Relaxed structures from a DFT study of CHCC adsorbed on Rh(211)

They can include metastable forms and reference structures, such as a clean host or a free molecule. Learned potentials proposed many of the starting structures, and made any amorphous part.

A slab (C3HRh72), relaxed in rev-vdW-DF2 with the first 36 atoms held:
76
Lattice="10.4379 0 0 -2.0876 10.227 0 0 0 25" pbc="T T F"
Rh 9.394 0.852 6
Rh 7.307 2.557 6
Rh 5.219 4.261 6
Rh 3.131 5.966 6
Rh 1.044 7.67 6
Rh -1.044 9.375 6
Rh 3.479 0 6.778
Rh 1.392 1.704 6.778
Rh -0.696 3.409 6.778
Rh 7.654 5.114 6.778
Rh 5.567 6.818 6.778
Rh 3.479 8.523 6.778
Rh 5.915 0.852 7.556
Rh 3.827 2.557 7.556
Rh 1.74 4.261 7.556
Rh -0.348 5.966 7.556
Rh 8.002 7.67 7.556
Rh 5.915 9.375 7.556
Rh 0 0 8.334
Rh 8.35 1.704 8.334
Rh 6.263 3.409 8.334
Rh 4.175 5.114 8.334
Rh 2.088 6.818 8.334
Rh 0 8.523 8.334
Rh 2.436 0.852 9.112
Rh 0.348 2.557 9.112
Rh 8.698 4.261 9.112
Rh 6.611 5.966 9.112
Rh 4.523 7.67 9.112
Rh 2.436 9.375 9.112
Rh 6.959 0 9.89
Rh 4.871 1.704 9.89
Rh 2.783 3.409 9.89
Rh 0.696 5.114 9.89
Rh -1.392 6.818 9.89
Rh 6.959 8.523 9.89
Rh 5.212 4.246 10.639
Rh 1.036 7.66 10.647
Rh 9.391 0.84 10.651
Rh 7.296 2.543 10.653
Rh 3.12 5.95 10.653
Rh -1.048 9.366 10.651
Rh 1.375 1.68 11.395
Rh 9.724 3.382 11.399
Rh 7.63 5.096 11.407
Rh 5.555 6.808 11.391
Rh 3.47 8.489 11.431
Rh 1.381 10.198 11.408
Rh 5.912 0.852 12.189
Rh 3.824 2.546 12.179
Rh 1.728 4.253 12.174
Rh -0.353 5.968 12.172
Rh 7.997 7.678 12.172
Rh 5.91 9.367 12.185
Rh 0.006 0.002 13.046
Rh 8.346 1.686 13.033
Rh 6.296 3.38 13.001
Rh 4.165 5.091 12.986
Rh 2.056 6.815 13.012
Rh 0.005 8.532 13.044
Rh 2.423 0.834 13.691
Rh 0.336 2.539 13.699
Rh 8.707 4.245 13.696
Rh 2.429 9.363 13.712
Rh 6.685 5.967 13.781
Rh 4.494 7.68 13.848
Rh 0.656 5.07 14.413
Rh -1.385 6.788 14.419
Rh 6.982 8.551 14.43
Rh 4.831 10.205 14.429
Rh 4.852 1.737 14.489
Rh 2.698 3.364 14.507
C 4.932 5.96 14.752
C 4.581 4.661 15.022
C 4.498 3.415 15.608
H 4.596 3.284 16.696

A slab (C3HRh72), relaxed in rev-vdW-DF2 with the first 36 atoms held:
76
Lattice="10.4379 0 0 -2.0876 10.227 0 0 0 25" pbc="T T F"
Rh 9.394 0.852 6
Rh 7.307 2.557 6
Rh 5.219 4.261 6
Rh 3.131 5.966 6
Rh 1.044 7.67 6
Rh -1.044 9.375 6
Rh 3.479 0 6.778
Rh 1.392 1.704 6.778
Rh -0.696 3.409 6.778
Rh 7.654 5.114 6.778
Rh 5.567 6.818 6.778
Rh 3.479 8.523 6.778
Rh 5.915 0.852 7.556
Rh 3.827 2.557 7.556
Rh 1.74 4.261 7.556
Rh -0.348 5.966 7.556
Rh 8.002 7.67 7.556
Rh 5.915 9.375 7.556
Rh 0 0 8.334
Rh 8.35 1.704 8.334
Rh 6.263 3.409 8.334
Rh 4.175 5.114 8.334
Rh 2.088 6.818 8.334
Rh 0 8.523 8.334
Rh 2.436 0.852 9.112
Rh 0.348 2.557 9.112
Rh 8.698 4.261 9.112
Rh 6.611 5.966 9.112
Rh 4.523 7.67 9.112
Rh 2.436 9.375 9.112
Rh 6.959 0 9.89
Rh 4.871 1.704 9.89
Rh 2.783 3.409 9.89
Rh 0.696 5.114 9.89
Rh -1.392 6.818 9.89
Rh 6.959 8.523 9.89
Rh 9.385 0.841 10.643
Rh 7.287 2.548 10.638
Rh 3.13 5.964 10.639
Rh -1.049 9.354 10.638
Rh 5.203 4.249 10.652
Rh 1.035 7.652 10.652
Rh 1.373 1.683 11.411
Rh 9.725 3.386 11.411
Rh 7.633 5.095 11.399
Rh 5.551 6.801 11.403
Rh 3.466 8.504 11.403
Rh 1.378 10.202 11.4
Rh 5.932 0.851 12.185
Rh 3.832 2.555 12.181
Rh 1.738 4.258 12.175
Rh -0.351 5.97 12.181
Rh 7.998 7.687 12.185
Rh 5.904 9.361 12.186
Rh 8.319 1.729 13.048
Rh 6.262 3.404 13.022
Rh 4.173 5.11 13.036
Rh 2.084 6.815 13.036
Rh -0.005 8.521 13.022
Rh -2.057 10.201 13.048
Rh 2.483 0.84 13.711
Rh 8.677 4.305 13.711
Rh 6.594 5.956 13.687
Rh 4.484 7.622 13.7
Rh 2.429 9.357 13.687
Rh 0.36 2.572 13.839
Rh 4.862 1.651 14.421
Rh 2.771 3.368 14.413
Rh 0.658 5.093 14.413
Rh 8.996 6.798 14.421
C 9.616 1.124 14.499
Rh 6.907 8.446 14.553
Rh 4.807 10.161 14.553
C 8.924 0.276 15.322
C 6.132 9.639 16.076
H 5.971 9.441 17.135

A slab (C3HRh72), relaxed in rev-vdW-DF2 with the first 36 atoms held:
76
Lattice="10.4379 0 0 -2.0876 10.227 0 0 0 25" pbc="T T F"
Rh 9.394 0.852 6
Rh 7.307 2.557 6
Rh 5.219 4.261 6
Rh 3.131 5.966 6
Rh 1.044 7.67 6
Rh -1.044 9.375 6
Rh 3.479 0 6.778
Rh 1.392 1.704 6.778
Rh -0.696 3.409 6.778
Rh 7.654 5.114 6.778
Rh 5.567 6.818 6.778
Rh 3.479 8.523 6.778
Rh 5.915 0.852 7.556
Rh 3.827 2.557 7.556
Rh 1.74 4.261 7.556
Rh -0.348 5.966 7.556
Rh 8.002 7.67 7.556
Rh 5.915 9.375 7.556
Rh 0 0 8.334
Rh 8.35 1.704 8.334
Rh 6.263 3.409 8.334
Rh 4.175 5.114 8.334
Rh 2.088 6.818 8.334
Rh 0 8.523 8.334
Rh 2.436 0.852 9.112
Rh 0.348 2.557 9.112
Rh 8.698 4.261 9.112
Rh 6.611 5.966 9.112
Rh 4.523 7.67 9.112
Rh 2.436 9.375 9.112
Rh 6.959 0 9.89
Rh 4.871 1.704 9.89
Rh 2.783 3.409 9.89
Rh 0.696 5.114 9.89
Rh -1.392 6.818 9.89
Rh 6.959 8.523 9.89
Rh 9.39 0.847 10.648
Rh 3.123 5.957 10.636
Rh 7.298 2.544 10.653
Rh 5.218 4.248 10.652
Rh 1.036 7.653 10.654
Rh -1.054 9.364 10.653
Rh 1.37 1.68 11.398
Rh 9.715 3.389 11.408
Rh 7.632 5.093 11.417
Rh 5.56 6.802 11.401
Rh 3.461 8.491 11.416
Rh 1.372 10.202 11.396
Rh 1.716 4.245 12.15
Rh 5.914 0.853 12.174
Rh 3.82 2.543 12.174
Rh -0.353 5.962 12.185
Rh 7.994 7.654 12.187
Rh 5.911 9.373 12.174
Rh -0.001 0.001 13.038
Rh 8.353 1.714 13.045
Rh 6.253 3.395 13.021
Rh 4.175 5.092 12.987
Rh -0.003 8.51 13.037
Rh 2.082 6.832 13.064
Rh 2.413 0.818 13.686
Rh 0.329 2.541 13.706
Rh 8.67 4.262 13.707
Rh 2.426 9.392 13.702
Rh 4.541 7.721 13.816
Rh 6.6 5.952 13.858
Rh 6.93 0.018 14.417
Rh 4.816 1.665 14.415
Rh 2.742 3.368 14.443
Rh 9.041 6.775 14.429
Rh 6.998 8.558 14.419
Rh 0.687 5.091 14.469
C 2.695 5.445 14.671
C 3.96 5.963 14.885
C 5.219 6.348 15.32
H 5.49 6.57 16.357

A slab (C3HRh72), relaxed in rev-vdW-DF2 with the first 36 atoms held:
76
Lattice="10.4379 0 0 -2.0876 10.227 0 0 0 25" pbc="T T F"
Rh 9.394 0.852 6
Rh 7.307 2.557 6
Rh 5.219 4.261 6
Rh 3.131 5.966 6
Rh 1.044 7.67 6
Rh -1.044 9.375 6
Rh 3.479 0 6.778
Rh 1.392 1.704 6.778
Rh -0.696 3.409 6.778
Rh 7.654 5.114 6.778
Rh 5.567 6.818 6.778
Rh 3.479 8.523 6.778
Rh 5.915 0.852 7.556
Rh 3.827 2.557 7.556
Rh 1.74 4.261 7.556
Rh -0.348 5.966 7.556
Rh 8.002 7.67 7.556
Rh 5.915 9.375 7.556
Rh 0 0 8.334
Rh 8.35 1.704 8.334
Rh 6.263 3.409 8.334
Rh 4.175 5.114 8.334
Rh 2.088 6.818 8.334
Rh 0 8.523 8.334
Rh 2.436 0.852 9.112
Rh 0.348 2.557 9.112
Rh 8.698 4.261 9.112
Rh 6.611 5.966 9.112
Rh 4.523 7.67 9.112
Rh 2.436 9.375 9.112
Rh 6.959 0 9.89
Rh 4.871 1.704 9.89
Rh 2.783 3.409 9.89
Rh 0.696 5.114 9.89
Rh -1.392 6.818 9.89
Rh 6.959 8.523 9.89
Rh 7.309 2.534 10.631
Rh 5.205 4.254 10.635
Rh 3.119 5.957 10.648
Rh 1.039 7.664 10.649
Rh -1.048 9.369 10.65
Rh 9.381 0.837 10.663
Rh 1.373 1.682 11.403
Rh 9.707 3.38 11.425
Rh 7.647 5.104 11.385
Rh 5.559 6.786 11.433
Rh 3.466 8.497 11.416
Rh 1.375 10.204 11.399
Rh 5.913 0.84 12.168
Rh 3.812 2.549 12.178
Rh 1.726 4.266 12.176
Rh -0.354 5.982 12.169
Rh 8.001 7.662 12.181
Rh 5.916 9.363 12.187
Rh 6.252 3.4 12.922
Rh 4.138 5.107 13.003
Rh 2.084 6.829 13.032
Rh -0.001 8.534 13.046
Rh 8.342 10.221 13.037
Rh 8.382 1.693 13.178
Rh 2.436 0.841 13.703
Rh 0.379 2.55 13.715
Rh 4.507 7.621 13.718
Rh 2.415 9.379 13.716
Rh 8.757 4.289 13.782
Rh 6.566 5.943 13.859
Rh 2.751 3.379 14.42
Rh 0.696 5.092 14.423
Rh -1.378 6.853 14.431
Rh 6.918 8.461 14.426
Rh 4.822 10.171 14.433
Rh 4.881 1.753 14.466
C 6.963 4.187 14.699
C 6.627 2.822 14.941
C 7.557 1.74 15.12
H 8.235 1.739 15.988

A slab (C3HRh72), relaxed in rev-vdW-DF2 with the first 36 atoms held:
76
Lattice="10.4379 0 0 -2.0876 10.227 0 0 0 25" pbc="T T F"
Rh 9.394 0.852 6
Rh 7.307 2.557 6
Rh 5.219 4.261 6
Rh 3.131 5.966 6
Rh 1.044 7.67 6
Rh -1.044 9.375 6
Rh 3.479 0 6.778
Rh 1.392 1.704 6.778
Rh -0.696 3.409 6.778
Rh 7.654 5.114 6.778
Rh 5.567 6.818 6.778
Rh 3.479 8.523 6.778
Rh 5.915 0.852 7.556
Rh 3.827 2.557 7.556
Rh 1.74 4.261 7.556
Rh -0.348 5.966 7.556
Rh 8.002 7.67 7.556
Rh 5.915 9.375 7.556
Rh 0 0 8.334
Rh 8.35 1.704 8.334
Rh 6.263 3.409 8.334
Rh 4.175 5.114 8.334
Rh 2.088 6.818 8.334
Rh 0 8.523 8.334
Rh 2.436 0.852 9.112
Rh 0.348 2.557 9.112
Rh 8.698 4.261 9.112
Rh 6.611 5.966 9.112
Rh 4.523 7.67 9.112
Rh 2.436 9.375 9.112
Rh 6.959 0 9.89
Rh 4.871 1.704 9.89
Rh 2.783 3.409 9.89
Rh 0.696 5.114 9.89
Rh -1.392 6.818 9.89
Rh 6.959 8.523 9.89
Rh 9.389 0.847 10.65
Rh 7.303 2.55 10.65
Rh 5.212 4.248 10.645
Rh -1.055 9.365 10.645
Rh 3.119 5.951 10.659
Rh 1.032 7.655 10.659
Rh 1.374 1.679 11.4
Rh 9.726 3.389 11.398
Rh 7.633 5.091 11.4
Rh 5.538 6.799 11.411
Rh 3.47 8.511 11.393
Rh 1.379 10.195 11.412
Rh 5.924 0.848 12.173
Rh 3.825 2.554 12.173
Rh 1.74 4.257 12.189
Rh -0.352 5.965 12.189
Rh 8 7.668 12.173
Rh 5.909 9.383 12.173
Rh 8.35 1.704 13.043
Rh 6.263 3.402 13.036
Rh 4.198 5.085 13.012
Rh -0.032 8.539 13.012
Rh 8.344 10.226 13.036
Rh 2.067 6.793 13.053
Rh 2.422 0.847 13.701
Rh 0.334 2.529 13.704
Rh 8.674 4.242 13.704
Rh 6.608 5.951 13.701
Rh 4.576 7.658 13.793
Rh 2.413 9.424 13.793
Rh 6.977 0.022 14.43
Rh 4.838 1.689 14.415
Rh 2.764 3.359 14.421
Rh 9.001 6.789 14.42
Rh 6.95 8.488 14.415
Rh 0.608 5.005 14.48
C 2.837 7.735 14.754
C 2.108 6.839 15.441
C 1.376 5.938 16.048
H 1.203 5.722 17.103
